Relaxed structures from a DFT study of these cases:
- a 2-atom In cluster on Si(100)-(2×1), with one H on each dimer atom
- a single In adatom on Si(100)-(2×1), with one H on each dimer atom
- a 3-atom In cluster on Si(100)-(2×1), with one H on each dimer atom
- a 4-atom In cluster on Si(100)-(2×1), with one H on each dimer atom
- a 5-atom In cluster on Si(100)-(2×1), with one H on each dimer atom
- a 6-atom In cluster on Si(100)-(2×1), with one H on each dimer atom

They can include metastable forms and reference structures, such as a clean host or a free molecule. Learned potentials proposed many of the starting structures, and made any amorphous part.

A slab (H24In3Si56, net moment 1 μB), relaxed in r2SCAN+rVV10 with the first 32 atoms held:
83
Lattice="10.8715 0 0 0 10.8715 0 0 0 28.8" pbc="T T F"
H 0.804 0.807 2.006
H 6.238 0.805 2
H 1.911 1.913 2.006
H 7.349 1.916 2
H 3.522 3.525 2.006
H 8.956 3.523 2
H 4.629 4.631 2.006
H 10.066 4.633 2
H 0.802 6.241 2
H 6.24 6.243 2.006
H 7.347 7.349 2.006
H 1.913 7.351 2
H 3.52 8.959 2
H 8.958 8.961 2.006
H 4.631 10.069 2
H 10.064 10.067 2.006
Si -0.001 0.001 2.928
Si 5.434 0.001 2.928
Si 2.716 2.719 2.928
Si 8.152 2.719 2.928
Si -0.001 5.437 2.928
Si 5.434 5.437 2.928
Si 2.716 8.155 2.928
Si 8.152 8.155 2.928
Si 4.076 1.36 4.287
Si 9.511 1.36 4.287
Si 1.358 4.078 4.287
Si 6.793 4.078 4.287
Si 4.076 6.796 4.287
Si 9.511 6.796 4.287
Si 1.358 9.514 4.287
Si 6.793 9.514 4.287
Si 8.134 0.019 5.646
Si 5.452 2.703 5.648
Si 10.854 2.734 5.636
Si 8.168 5.42 5.638
Si 2.7 5.455 5.647
Si 0.015 8.139 5.647
Si 5.413 8.176 5.649
Si 2.735 10.854 5.652
Si 1.353 1.364 6.935
Si 4.074 4.077 6.941
Si 6.795 6.795 6.935
Si 9.512 9.518 6.937
Si 9.512 4.075 7.033
Si 6.805 1.371 7.067
Si 1.345 6.784 7.065
Si 4.076 9.515 7.081
Si 10.856 0.019 8.264
Si 2.698 2.733 8.264
Si 5.435 5.441 8.265
Si 8.151 8.157 8.26
Si 5.445 0.017 8.465
Si 8.172 2.736 8.461
Si 10.85 5.415 8.456
Si 2.701 8.145 8.461
Si 4.011 1.431 9.711
Si 4.119 6.73 9.724
Si 6.859 9.464 9.723
Si 1.283 9.571 9.71
Si 9.547 1.32 9.796
Si 1.385 4.034 9.79
Si 6.734 4.118 9.77
Si 9.46 6.844 9.76
Si 2.255 0.455 10.934
Si 4.904 3.224 10.942
Si 5.882 7.703 10.936
Si 10.365 8.664 10.939
Si 0.558 2.154 10.975
Si 3.209 4.939 10.953
Si 7.585 6.003 10.96
Si 8.652 10.36 10.955
In 8.028 2.713 12.025
In 10.813 5.492 12.064
H 2.631 0.084 12.331
H 5.529 8.063 12.342
H 0.256 2.466 12.412
H 5.238 2.883 12.367
H 2.892 5.291 12.376
H 10.721 8.329 12.358
H 8.309 10.673 12.382
H 7.838 5.835 12.458
In 8.863 4.644 14.123

A slab (H24In3Si56, net moment 1 μB), relaxed in r2SCAN+rVV10 with the first 32 atoms held:
83
Lattice="10.8715 0 0 0 10.8715 0 0 0 28.8" pbc="T T F"
H 0.804 0.807 2.006
H 6.238 0.805 2
H 1.911 1.913 2.006
H 7.349 1.916 2
H 3.522 3.525 2.006
H 8.956 3.523 2
H 4.629 4.631 2.006
H 10.066 4.633 2
H 0.802 6.241 2
H 6.24 6.243 2.006
H 7.347 7.349 2.006
H 1.913 7.351 2
H 3.52 8.959 2
H 8.958 8.961 2.006
H 4.631 10.069 2
H 10.064 10.067 2.006
Si -0.001 0.001 2.928
Si 5.434 0.001 2.928
Si 2.716 2.719 2.928
Si 8.152 2.719 2.928
Si -0.001 5.437 2.928
Si 5.434 5.437 2.928
Si 2.716 8.155 2.928
Si 8.152 8.155 2.928
Si 4.076 1.36 4.287
Si 9.511 1.36 4.287
Si 1.358 4.078 4.287
Si 6.793 4.078 4.287
Si 4.076 6.796 4.287
Si 9.511 6.796 4.287
Si 1.358 9.514 4.287
Si 6.793 9.514 4.287
Si 5.457 2.698 5.646
Si 10.843 2.745 5.638
Si 8.171 5.418 5.642
Si 2.705 5.456 5.632
Si 0.015 8.136 5.644
Si 5.415 8.175 5.644
Si 2.736 10.852 5.644
Si 8.133 0.015 5.657
Si 1.343 1.358 6.915
Si 4.071 4.076 6.924
Si 6.787 6.788 6.93
Si 1.374 6.797 7.049
Si 9.493 9.484 6.953
Si 6.801 1.371 7.085
Si 9.517 4.089 7.071
Si 4.079 9.516 7.076
Si 10.848 0.009 8.238
Si 2.695 2.723 8.23
Si 5.418 5.444 8.249
Si 8.137 8.11 8.291
Si 0.011 5.464 8.44
Si 5.44 0.003 8.472
Si 8.149 2.755 8.483
Si 2.712 8.156 8.463
Si 9.557 1.307 9.746
Si 3.989 1.426 9.698
Si 1.411 4.025 9.724
Si 4.132 6.735 9.729
Si 6.853 9.441 9.737
Si 1.284 9.595 9.703
Si 6.711 4.178 9.76
Si 9.451 6.808 9.765
Si 2.218 0.495 10.927
Si 0.52 2.201 10.929
Si 4.875 3.226 10.906
Si 3.199 4.946 10.943
Si 10.358 8.678 10.895
Si 8.654 10.364 10.936
Si 5.891 7.689 10.97
Si 7.467 5.904 11.258
In 10.163 5.589 12.231
H 2.588 0.134 12.328
H 0.166 2.553 12.345
H 5.193 2.833 12.322
In 7.927 2.979 12.337
H 5.454 8.103 12.338
H 10.703 8.36 12.325
H 2.847 5.298 12.35
H 8.312 10.691 12.356
H 6.422 5.334 12.464
In 7.705 5.503 14.122

A slab (H24In3Si56, net moment 1 μB), relaxed in r2SCAN+rVV10 with the first 32 atoms held:
83
Lattice="10.8715 0 0 0 10.8715 0 0 0 28.8" pbc="T T F"
H 0.804 0.807 2.006
H 6.238 0.805 2
H 1.911 1.913 2.006
H 7.349 1.916 2
H 3.522 3.525 2.006
H 8.956 3.523 2
H 4.629 4.631 2.006
H 10.066 4.633 2
H 0.802 6.241 2
H 6.24 6.243 2.006
H 7.347 7.349 2.006
H 1.913 7.351 2
H 3.52 8.959 2
H 8.958 8.961 2.006
H 4.631 10.069 2
H 10.064 10.067 2.006
Si -0.001 0.001 2.928
Si 5.434 0.001 2.928
Si 2.716 2.719 2.928
Si 8.152 2.719 2.928
Si -0.001 5.437 2.928
Si 5.434 5.437 2.928
Si 2.716 8.155 2.928
Si 8.152 8.155 2.928
Si 4.076 1.36 4.287
Si 9.511 1.36 4.287
Si 1.358 4.078 4.287
Si 6.793 4.078 4.287
Si 4.076 6.796 4.287
Si 9.511 6.796 4.287
Si 1.358 9.514 4.287
Si 6.793 9.514 4.287
Si 8.131 0.022 5.647
Si 5.455 2.698 5.643
Si 10.848 2.741 5.645
Si 8.178 5.415 5.642
Si 2.693 5.46 5.643
Si 0.018 8.135 5.643
Si 5.414 8.176 5.644
Si 2.739 10.849 5.64
Si 1.355 1.353 6.917
Si 4.073 4.079 6.92
Si 6.801 6.796 6.919
Si 9.511 9.513 6.928
Si 6.791 1.362 7.081
Si 9.515 4.083 7.084
Si 1.353 6.799 7.077
Si 4.072 9.513 7.077
Si 2.71 2.716 8.228
Si 5.442 5.435 8.228
Si 8.157 8.148 8.246
Si 0.01 10.863 8.243
Si 5.426 0.004 8.478
Si 8.147 2.728 8.477
Si 0.004 5.442 8.489
Si 2.715 8.151 8.473
Si 9.583 1.292 9.707
Si 3.994 1.442 9.717
Si 1.458 4.024 9.726
Si 6.716 4.159 9.727
Si 4.133 6.7 9.717
Si 6.858 9.443 9.72
Si 9.441 6.865 9.752
Si 1.301 9.574 9.761
Si 2.211 0.52 10.946
Si 0.508 2.215 10.917
Si 4.915 3.238 10.936
Si 5.941 7.637 10.924
Si 10.334 8.688 10.944
Si 8.638 10.392 10.934
Si 3.212 4.95 11.039
Si 7.645 5.938 10.958
H 0.132 2.552 12.332
H 5.323 2.811 12.311
In 2.705 7.757 12.324
H 5.567 8 12.336
H 8.27 10.768 12.331
H 2.577 0.188 12.358
H 7.99 5.569 12.362
H 10.68 8.351 12.365
In 0.754 5.215 12.718
H 2.015 4.231 13.902
In 3.784 5.175 13.906

A slab (H24In3Si56, net moment 1 μB), relaxed in r2SCAN+rVV10 with the first 32 atoms held:
83
Lattice="10.8715 0 0 0 10.8715 0 0 0 28.8" pbc="T T F"
H 0.804 0.807 2.006
H 6.238 0.805 2
H 1.911 1.913 2.006
H 7.349 1.916 2
H 3.522 3.525 2.006
H 8.956 3.523 2
H 4.629 4.631 2.006
H 10.066 4.633 2
H 0.802 6.241 2
H 6.24 6.243 2.006
H 7.347 7.349 2.006
H 1.913 7.351 2
H 3.52 8.959 2
H 8.958 8.961 2.006
H 4.631 10.069 2
H 10.064 10.067 2.006
Si -0.001 0.001 2.928
Si 5.434 0.001 2.928
Si 2.716 2.719 2.928
Si 8.152 2.719 2.928
Si -0.001 5.437 2.928
Si 5.434 5.437 2.928
Si 2.716 8.155 2.928
Si 8.152 8.155 2.928
Si 4.076 1.36 4.287
Si 9.511 1.36 4.287
Si 1.358 4.078 4.287
Si 6.793 4.078 4.287
Si 4.076 6.796 4.287
Si 9.511 6.796 4.287
Si 1.358 9.514 4.287
Si 6.793 9.514 4.287
Si 8.133 0.02 5.643
Si 5.453 2.7 5.644
Si 10.851 2.739 5.642
Si 8.171 5.418 5.644
Si 2.697 5.458 5.65
Si 0.018 8.135 5.65
Si 2.737 10.853 5.649
Si 5.415 8.173 5.65
Si 1.347 1.354 6.927
Si 4.083 4.083 6.932
Si 6.789 6.787 6.934
Si 9.515 9.521 6.93
Si 6.801 1.367 7.066
Si 9.506 4.073 7.065
Si 1.355 6.793 7.084
Si 4.08 9.517 7.082
Si 2.708 2.722 8.235
Si 8.15 8.158 8.24
Si 10.853 0.018 8.267
Si 5.447 5.42 8.274
Si 5.449 0.011 8.477
Si 8.156 2.719 8.474
Si 10.856 5.427 8.479
Si 2.717 8.157 8.479
Si 3.998 1.426 9.711
Si 1.419 4.004 9.727
Si 4.148 6.733 9.721
Si 9.438 6.869 9.723
Si 6.868 9.448 9.73
Si 1.287 9.588 9.719
Si 9.552 1.324 9.799
Si 6.773 4.117 9.809
Si 2.229 0.492 10.948
Si 4.875 3.247 10.917
Si 3.192 4.961 10.943
Si 10.383 8.644 10.947
Si 0.53 2.202 10.962
Si 7.636 5.987 10.963
Si 5.921 7.676 10.954
Si 8.672 10.34 10.961
In 8.088 2.786 12.242
H 2.618 0.12 12.343
H 10.756 8.266 12.344
H 0.197 2.581 12.378
H 5.165 2.838 12.353
H 2.835 5.313 12.351
H 8.023 5.652 12.376
H 5.546 8.052 12.351
H 8.293 10.676 12.375
In 5.921 2.916 14.61
In 8.59 1.98 15.176

A slab (H24In3Si56, net moment 3 μB), relaxed in r2SCAN+rVV10 with the first 32 atoms held:
83
Lattice="10.8715 0 0 0 10.8715 0 0 0 28.8" pbc="T T F"
H 0.804 0.807 2.006
H 6.238 0.805 2
H 1.911 1.913 2.006
H 7.349 1.916 2
H 3.522 3.525 2.006
H 8.956 3.523 2
H 4.629 4.631 2.006
H 10.066 4.633 2
H 0.802 6.241 2
H 6.24 6.243 2.006
H 7.347 7.349 2.006
H 1.913 7.351 2
H 3.52 8.959 2
H 8.958 8.961 2.006
H 4.631 10.069 2
H 10.064 10.067 2.006
Si -0.001 0.001 2.928
Si 5.434 0.001 2.928
Si 2.716 2.719 2.928
Si 8.152 2.719 2.928
Si -0.001 5.437 2.928
Si 5.434 5.437 2.928
Si 2.716 8.155 2.928
Si 8.152 8.155 2.928
Si 4.076 1.36 4.287
Si 9.511 1.36 4.287
Si 1.358 4.078 4.287
Si 6.793 4.078 4.287
Si 4.076 6.796 4.287
Si 9.511 6.796 4.287
Si 1.358 9.514 4.287
Si 6.793 9.514 4.287
Si 8.13 0.024 5.643
Si 5.456 2.698 5.643
Si 10.847 2.74 5.642
Si 8.173 5.414 5.641
Si 2.696 5.459 5.646
Si 0.019 8.135 5.646
Si 5.413 8.175 5.645
Si 2.738 10.852 5.642
Si 1.355 1.359 6.919
Si 4.081 4.081 6.926
Si 6.79 6.787 6.922
Si 9.514 9.521 6.925
Si 6.798 1.366 7.078
Si 9.504 4.071 7.076
Si 1.355 6.794 7.082
Si 4.076 9.517 7.079
Si 10.862 0.017 8.248
Si 2.715 2.719 8.23
Si 8.152 8.151 8.228
Si 5.445 5.426 8.255
Si 5.436 0.011 8.475
Si 8.148 2.721 8.487
Si 10.86 5.428 8.473
Si 2.717 8.157 8.475
Si 3.999 1.436 9.721
Si 1.425 4.002 9.716
Si 4.148 6.727 9.718
Si 9.432 6.862 9.717
Si 6.858 9.434 9.71
Si 1.286 9.59 9.715
Si 9.568 1.311 9.775
Si 6.733 4.134 9.782
Si 2.228 0.492 10.944
Si 4.882 3.243 10.947
Si 3.193 4.954 10.936
Si 5.925 7.664 10.947
Si 10.383 8.636 10.932
Si 8.674 10.326 10.904
Si 0.536 2.203 10.953
Si 7.637 5.971 10.957
H 2.607 0.115 12.339
H 2.815 5.328 12.332
H 5.551 8.051 12.341
H 10.74 8.279 12.338
H 8.296 10.618 12.345
H 0.196 2.587 12.361
In 8.061 2.588 12.398
H 5.214 2.868 12.361
H 8.022 5.629 12.364
In 7.715 10.848 14.646
In 7.663 2.869 15.28

A slab (H24In3Si56, net moment 3 μB), relaxed in r2SCAN+rVV10 with the first 32 atoms held:
83
Lattice="10.8715 0 0 0 10.8715 0 0 0 28.8" pbc="T T F"
H 0.804 0.807 2.006
H 6.238 0.805 2
H 1.911 1.913 2.006
H 7.349 1.916 2
H 3.522 3.525 2.006
H 8.956 3.523 2
H 4.629 4.631 2.006
H 10.066 4.633 2
H 0.802 6.241 2
H 6.24 6.243 2.006
H 7.347 7.349 2.006
H 1.913 7.351 2
H 3.52 8.959 2
H 8.958 8.961 2.006
H 4.631 10.069 2
H 10.064 10.067 2.006
Si -0.001 0.001 2.928
Si 5.434 0.001 2.928
Si 2.716 2.719 2.928
Si 8.152 2.719 2.928
Si -0.001 5.437 2.928
Si 5.434 5.437 2.928
Si 2.716 8.155 2.928
Si 8.152 8.155 2.928
Si 4.076 1.36 4.287
Si 9.511 1.36 4.287
Si 1.358 4.078 4.287
Si 6.793 4.078 4.287
Si 4.076 6.796 4.287
Si 9.511 6.796 4.287
Si 1.358 9.514 4.287
Si 6.793 9.514 4.287
Si 8.133 0.023 5.643
Si 5.459 2.697 5.641
Si 10.847 2.738 5.642
Si 8.173 5.413 5.64
Si 2.697 5.459 5.645
Si 0.02 8.137 5.646
Si 5.413 8.175 5.645
Si 2.736 10.851 5.645
Si 1.349 1.355 6.927
Si 4.085 4.08 6.92
Si 6.791 6.787 6.921
Si 9.516 9.523 6.929
Si 6.801 1.366 7.075
Si 9.503 4.069 7.074
Si 1.355 6.796 7.08
Si 4.076 9.516 7.081
Si 2.723 2.717 8.223
Si 8.155 8.149 8.226
Si 10.858 0.016 8.269
Si 5.449 5.422 8.253
Si 5.443 0.01 8.47
Si 8.151 2.719 8.49
Si 10.86 5.427 8.465
Si 2.716 8.156 8.479
Si 4.005 1.435 9.715
Si 1.434 4.004 9.699
Si 4.15 6.723 9.716
Si 9.435 6.86 9.714
Si 6.868 9.436 9.706
Si 1.286 9.584 9.732
Si 9.564 1.311 9.799
Si 6.734 4.131 9.786
Si 2.239 0.489 10.947
Si 0.559 2.205 10.941
Si 4.884 3.239 10.946
Si 3.195 4.949 10.934
Si 7.635 5.975 10.949
Si 5.927 7.669 10.938
Si 10.382 8.626 10.946
Si 8.675 10.312 10.935
H 2.626 0.13 12.344
H 0.239 2.628 12.345
H 2.81 5.32 12.328
H 5.555 8.053 12.333
H 10.74 8.243 12.344
H 8.25 10.641 12.344
In 8.086 2.688 12.401
H 5.21 2.861 12.361
H 8.019 5.64 12.361
In 10.04 0.634 14.239
In 8.252 2.736 15.317

A slab (H24In3Si56, net moment 1 μB), relaxed in r2SCAN+rVV10 with the first 32 atoms held:
83
Lattice="10.8715 0 0 0 10.8715 0 0 0 28.8" pbc="T T F"
H 0.804 0.807 2.006
H 6.238 0.805 2
H 1.911 1.913 2.006
H 7.349 1.916 2
H 3.522 3.525 2.006
H 8.956 3.523 2
H 4.629 4.631 2.006
H 10.066 4.633 2
H 0.802 6.241 2
H 6.24 6.243 2.006
H 7.347 7.349 2.006
H 1.913 7.351 2
H 3.52 8.959 2
H 8.958 8.961 2.006
H 4.631 10.069 2
H 10.064 10.067 2.006
Si -0.001 0.001 2.928
Si 5.434 0.001 2.928
Si 2.716 2.719 2.928
Si 8.152 2.719 2.928
Si -0.001 5.437 2.928
Si 5.434 5.437 2.928
Si 2.716 8.155 2.928
Si 8.152 8.155 2.928
Si 4.076 1.36 4.287
Si 9.511 1.36 4.287
Si 1.358 4.078 4.287
Si 6.793 4.078 4.287
Si 4.076 6.796 4.287
Si 9.511 6.796 4.287
Si 1.358 9.514 4.287
Si 6.793 9.514 4.287
Si 8.133 0.021 5.639
Si 5.454 2.7 5.64
Si 10.85 2.74 5.638
Si 8.172 5.417 5.64
Si 2.697 5.458 5.646
Si 0.019 8.136 5.646
Si 5.415 8.172 5.647
Si 2.737 10.852 5.645
Si 1.345 1.355 6.923
Si 4.084 4.082 6.929
Si 6.79 6.784 6.931
Si 9.514 9.522 6.927
Si 6.801 1.367 7.063
Si 9.506 4.072 7.062
Si 1.356 6.795 7.082
Si 4.078 9.515 7.08
Si 2.708 2.722 8.224
Si 8.15 8.157 8.229
Si 10.847 0.024 8.261
Si 5.455 5.412 8.27
Si 5.448 0.01 8.466
Si 8.157 2.718 8.464
Si 10.857 5.429 8.469
Si 2.716 8.158 8.475
Si 3.995 1.43 9.7
Si 1.422 4.002 9.716
Si 4.153 6.728 9.716
Si 9.435 6.873 9.714
Si 6.87 9.444 9.718
Si 1.283 9.593 9.715
Si 9.553 1.324 9.797
Si 6.775 4.115 9.809
Si 2.232 0.495 10.939
Si 4.865 3.249 10.906
Si 3.188 4.961 10.933
Si 5.923 7.679 10.944
Si 10.383 8.642 10.937
Si 8.673 10.331 10.948
Si 0.539 2.203 10.952
Si 7.637 5.995 10.954
In 8.073 2.776 12.231
H 2.623 0.123 12.332
H 5.147 2.838 12.344
H 2.83 5.313 12.34
H 5.545 8.058 12.339
H 10.755 8.262 12.333
H 0.206 2.588 12.365
H 8.027 5.663 12.366
H 8.286 10.663 12.361
In 5.879 2.843 14.592
In 8.57 1.901 15.124

A slab (H24In3Si56, net moment 1 μB), relaxed in PBEsol with the first 32 atoms held:
83
Lattice="10.8715 0 0 0 10.8715 0 0 0 28.8" pbc="T T F"
H 0.804 0.807 2.006
H 6.238 0.805 2
H 1.911 1.913 2.006
H 7.349 1.916 2
H 3.522 3.525 2.006
H 8.956 3.523 2
H 4.629 4.631 2.006
H 10.066 4.633 2
H 0.802 6.241 2
H 6.24 6.243 2.006
H 7.347 7.349 2.006
H 1.913 7.351 2
H 3.52 8.959 2
H 8.958 8.961 2.006
H 4.631 10.069 2
H 10.064 10.067 2.006
Si -0.001 0.001 2.928
Si 5.434 0.001 2.928
Si 2.716 2.719 2.928
Si 8.152 2.719 2.928
Si -0.001 5.437 2.928
Si 5.434 5.437 2.928
Si 2.716 8.155 2.928
Si 8.152 8.155 2.928
Si 4.076 1.36 4.287
Si 9.511 1.36 4.287
Si 1.358 4.078 4.287
Si 6.793 4.078 4.287
Si 4.076 6.796 4.287
Si 9.511 6.796 4.287
Si 1.358 9.514 4.287
Si 6.793 9.514 4.287
Si 5.456 2.696 5.643
Si 10.846 2.742 5.633
Si 8.17 5.419 5.637
Si 2.705 5.458 5.627
Si 0.016 8.138 5.642
Si 5.411 8.179 5.641
Si 2.737 10.852 5.643
Si 8.133 0.013 5.652
Si 1.341 1.357 6.914
Si 4.066 4.073 6.916
Si 6.785 6.79 6.921
Si 9.492 9.484 6.949
Si 1.381 6.804 7.041
Si 6.796 1.363 7.076
Si 9.521 4.089 7.054
Si 4.077 9.517 7.076
Si 10.844 0.009 8.237
Si 2.691 2.726 8.229
Si 5.409 5.446 8.233
Si 8.132 8.115 8.282
Si 0.014 5.467 8.416
Si 8.15 2.751 8.45
Si 2.715 8.159 8.464
Si 5.437 10.87 8.472
Si 9.544 1.312 9.734
Si 3.987 1.432 9.693
Si 1.406 4.04 9.715
Si 6.72 4.178 9.721
Si 4.14 6.735 9.725
Si 9.446 6.803 9.738
Si 6.85 9.434 9.737
Si 1.278 9.596 9.702
Si 2.207 0.507 10.915
Si 0.511 2.212 10.905
Si 4.889 3.235 10.888
Si 3.204 4.943 10.929
Si 10.347 8.667 10.88
Si 8.653 10.364 10.923
Si 5.926 7.649 10.961
Si 7.524 5.878 11.217
In 7.958 2.923 12.125
In 10.236 5.539 12.125
H 2.568 0.155 12.333
H 0.143 2.577 12.332
H 5.229 2.843 12.314
H 2.837 5.297 12.347
H 10.686 8.324 12.321
H 6.479 5.239 12.418
H 5.503 8.044 12.353
H 8.31 10.722 12.351
In 7.827 5.354 14.039

A slab (H24In3Si56, net moment 1 μB), relaxed in rev-vdW-DF2 with the first 32 atoms held:
83
Lattice="10.8715 0 0 0 10.8715 0 0 0 28.8" pbc="T T F"
H 0.804 0.807 2.006
H 6.238 0.805 2
H 1.911 1.913 2.006
H 7.349 1.916 2
H 3.522 3.525 2.006
H 8.956 3.523 2
H 4.629 4.631 2.006
H 10.066 4.633 2
H 0.802 6.241 2
H 6.24 6.243 2.006
H 7.347 7.349 2.006
H 1.913 7.351 2
H 3.52 8.959 2
H 8.958 8.961 2.006
H 4.631 10.069 2
H 10.064 10.067 2.006
Si -0.001 0.001 2.928
Si 5.434 0.001 2.928
Si 2.716 2.719 2.928
Si 8.152 2.719 2.928
Si -0.001 5.437 2.928
Si 5.434 5.437 2.928
Si 2.716 8.155 2.928
Si 8.152 8.155 2.928
Si 4.076 1.36 4.287
Si 9.511 1.36 4.287
Si 1.358 4.078 4.287
Si 6.793 4.078 4.287
Si 4.076 6.796 4.287
Si 9.511 6.796 4.287
Si 1.358 9.514 4.287
Si 6.793 9.514 4.287
Si 10.842 2.746 5.647
Si 2.708 5.455 5.643
Si 8.135 0.013 5.667
Si 5.457 2.698 5.657
Si 8.169 5.419 5.652
Si 0.016 8.136 5.654
Si 5.416 8.174 5.655
Si 2.736 10.853 5.653
Si 1.34 1.359 6.932
Si 4.074 4.076 6.946
Si 6.786 6.787 6.954
Si 9.492 9.481 6.973
Si 6.803 1.373 7.103
Si 9.515 4.091 7.088
Si 1.374 6.796 7.065
Si 4.079 9.517 7.091
Si 10.846 0.009 8.264
Si 2.694 2.722 8.256
Si 5.42 5.441 8.286
Si 8.138 8.107 8.324
Si 5.442 0.002 8.495
Si 8.147 2.759 8.512
Si 0.007 5.467 8.465
Si 2.713 8.156 8.485
Si 3.99 1.425 9.729
Si 1.285 9.593 9.734
Si 9.555 1.308 9.779
Si 1.407 4.026 9.753
Si 6.718 4.182 9.812
Si 4.129 6.739 9.767
Si 9.443 6.795 9.812
Si 6.85 9.44 9.775
Si 10.359 8.674 10.935
Si 2.224 0.488 10.968
Si 0.521 2.199 10.969
Si 4.869 3.225 10.952
Si 3.189 4.95 10.984
Si 5.886 7.69 11.023
Si 8.651 10.366 10.978
Si 7.477 5.902 11.333
In 10.208 5.58 12.322
H 2.599 0.122 12.379
H 0.164 2.559 12.395
H 5.161 2.813 12.379
In 7.901 2.943 12.411
H 2.826 5.309 12.4
H 5.435 8.123 12.393
H 10.72 8.369 12.376
H 8.304 10.702 12.408
H 6.407 5.307 12.521
In 7.683 5.535 14.236

A slab (H24In3Si56, net moment 3 μB), relaxed in PBEsol with the first 32 atoms held:
83
Lattice="10.8715 0 0 0 10.8715 0 0 0 28.8" pbc="T T F"
H 0.804 0.807 2.006
H 6.238 0.805 2
H 1.911 1.913 2.006
H 7.349 1.916 2
H 3.522 3.525 2.006
H 8.956 3.523 2
H 4.629 4.631 2.006
H 10.066 4.633 2
H 0.802 6.241 2
H 6.24 6.243 2.006
H 7.347 7.349 2.006
H 1.913 7.351 2
H 3.52 8.959 2
H 8.958 8.961 2.006
H 4.631 10.069 2
H 10.064 10.067 2.006
Si -0.001 0.001 2.928
Si 5.434 0.001 2.928
Si 2.716 2.719 2.928
Si 8.152 2.719 2.928
Si -0.001 5.437 2.928
Si 5.434 5.437 2.928
Si 2.716 8.155 2.928
Si 8.152 8.155 2.928
Si 4.076 1.36 4.287
Si 9.511 1.36 4.287
Si 1.358 4.078 4.287
Si 6.793 4.078 4.287
Si 4.076 6.796 4.287
Si 9.511 6.796 4.287
Si 1.358 9.514 4.287
Si 6.793 9.514 4.287
Si 8.13 0.024 5.638
Si 5.455 2.699 5.638
Si 10.848 2.74 5.637
Si 8.174 5.413 5.637
Si 2.695 5.46 5.642
Si 0.02 8.135 5.643
Si 5.412 8.176 5.642
Si 2.739 10.85 5.639
Si 1.356 1.36 6.913
Si 4.08 4.08 6.918
Si 6.79 6.786 6.916
Si 9.512 9.521 6.919
Si 6.795 1.363 7.065
Si 9.507 4.073 7.065
Si 1.356 6.795 7.076
Si 4.074 9.514 7.073
Si 10.86 0.018 8.24
Si 2.716 2.72 8.222
Si 5.442 5.427 8.246
Si 8.153 8.15 8.217
Si 5.433 0.009 8.46
Si 8.146 2.721 8.461
Si 10.862 5.43 8.462
Si 2.715 8.157 8.469
Si 3.997 1.434 9.705
Si 1.428 4.004 9.701
Si 4.147 6.723 9.71
Si 9.433 6.864 9.702
Si 6.853 9.43 9.69
Si 1.282 9.593 9.705
Si 9.559 1.315 9.755
Si 6.737 4.129 9.758
Si 2.219 0.501 10.923
Si 0.534 2.207 10.926
Si 4.888 3.237 10.923
Si 3.204 4.941 10.918
Si 7.638 5.967 10.929
Si 5.934 7.654 10.923
Si 10.371 8.646 10.911
Si 8.664 10.326 10.878
In 8.102 2.61 12.14
H 2.595 0.129 12.332
H 0.17 2.585 12.345
H 5.258 2.857 12.346
H 2.828 5.31 12.328
H 8.016 5.596 12.347
H 5.572 8.043 12.332
H 10.722 8.294 12.332
H 8.284 10.598 12.35
In 7.833 0.196 14.547
In 7.675 3.116 14.993

A slab (H24In3Si56, net moment 3 μB), relaxed in rev-vdW-DF2 with the first 32 atoms held:
83
Lattice="10.8715 0 0 0 10.8715 0 0 0 28.8" pbc="T T F"
H 0.804 0.807 2.006
H 6.238 0.805 2
H 1.911 1.913 2.006
H 7.349 1.916 2
H 3.522 3.525 2.006
H 8.956 3.523 2
H 4.629 4.631 2.006
H 10.066 4.633 2
H 0.802 6.241 2
H 6.24 6.243 2.006
H 7.347 7.349 2.006
H 1.913 7.351 2
H 3.52 8.959 2
H 8.958 8.961 2.006
H 4.631 10.069 2
H 10.064 10.067 2.006
Si -0.001 0.001 2.928
Si 5.434 0.001 2.928
Si 2.716 2.719 2.928
Si 8.152 2.719 2.928
Si -0.001 5.437 2.928
Si 5.434 5.437 2.928
Si 2.716 8.155 2.928
Si 8.152 8.155 2.928
Si 4.076 1.36 4.287
Si 9.511 1.36 4.287
Si 1.358 4.078 4.287
Si 6.793 4.078 4.287
Si 4.076 6.796 4.287
Si 9.511 6.796 4.287
Si 1.358 9.514 4.287
Si 6.793 9.514 4.287
Si 8.132 0.024 5.653
Si 5.456 2.7 5.653
Si 10.847 2.74 5.652
Si 8.172 5.413 5.651
Si 2.697 5.458 5.655
Si 0.019 8.136 5.656
Si 5.414 8.174 5.655
Si 2.738 10.852 5.652
Si 1.355 1.36 6.939
Si 4.082 4.081 6.946
Si 6.79 6.787 6.942
Si 9.514 9.522 6.946
Si 6.8 1.368 7.093
Si 9.502 4.069 7.093
Si 1.354 6.793 7.097
Si 4.077 9.517 7.095
Si 10.861 0.019 8.279
Si 2.716 2.719 8.257
Si 5.446 5.426 8.286
Si 8.153 8.151 8.255
Si 5.439 0.013 8.495
Si 8.147 2.722 8.519
Si 10.858 5.427 8.495
Si 2.716 8.157 8.497
Si 1.424 4.003 9.748
Si 6.857 9.437 9.74
Si 1.289 9.588 9.75
Si 9.57 1.311 9.815
Si 4.003 1.436 9.752
Si 6.731 4.136 9.822
Si 4.145 6.73 9.754
Si 9.433 6.862 9.751
Si 2.237 0.487 10.986
Si 0.544 2.204 10.998
Si 4.879 3.241 10.994
Si 3.188 4.958 10.98
Si 7.637 5.976 11.002
Si 5.921 7.671 10.988
Si 10.385 8.634 10.975
Si 8.67 10.324 10.952
H 2.624 0.105 12.389
H 0.206 2.597 12.415
H 5.21 2.852 12.416
H 2.801 5.337 12.383
H 8.03 5.635 12.418
H 5.545 8.069 12.39
H 10.747 8.269 12.389
H 8.276 10.597 12.405
In 8.088 2.6 12.48
In 7.735 10.775 14.751
In 7.574 2.863 15.401
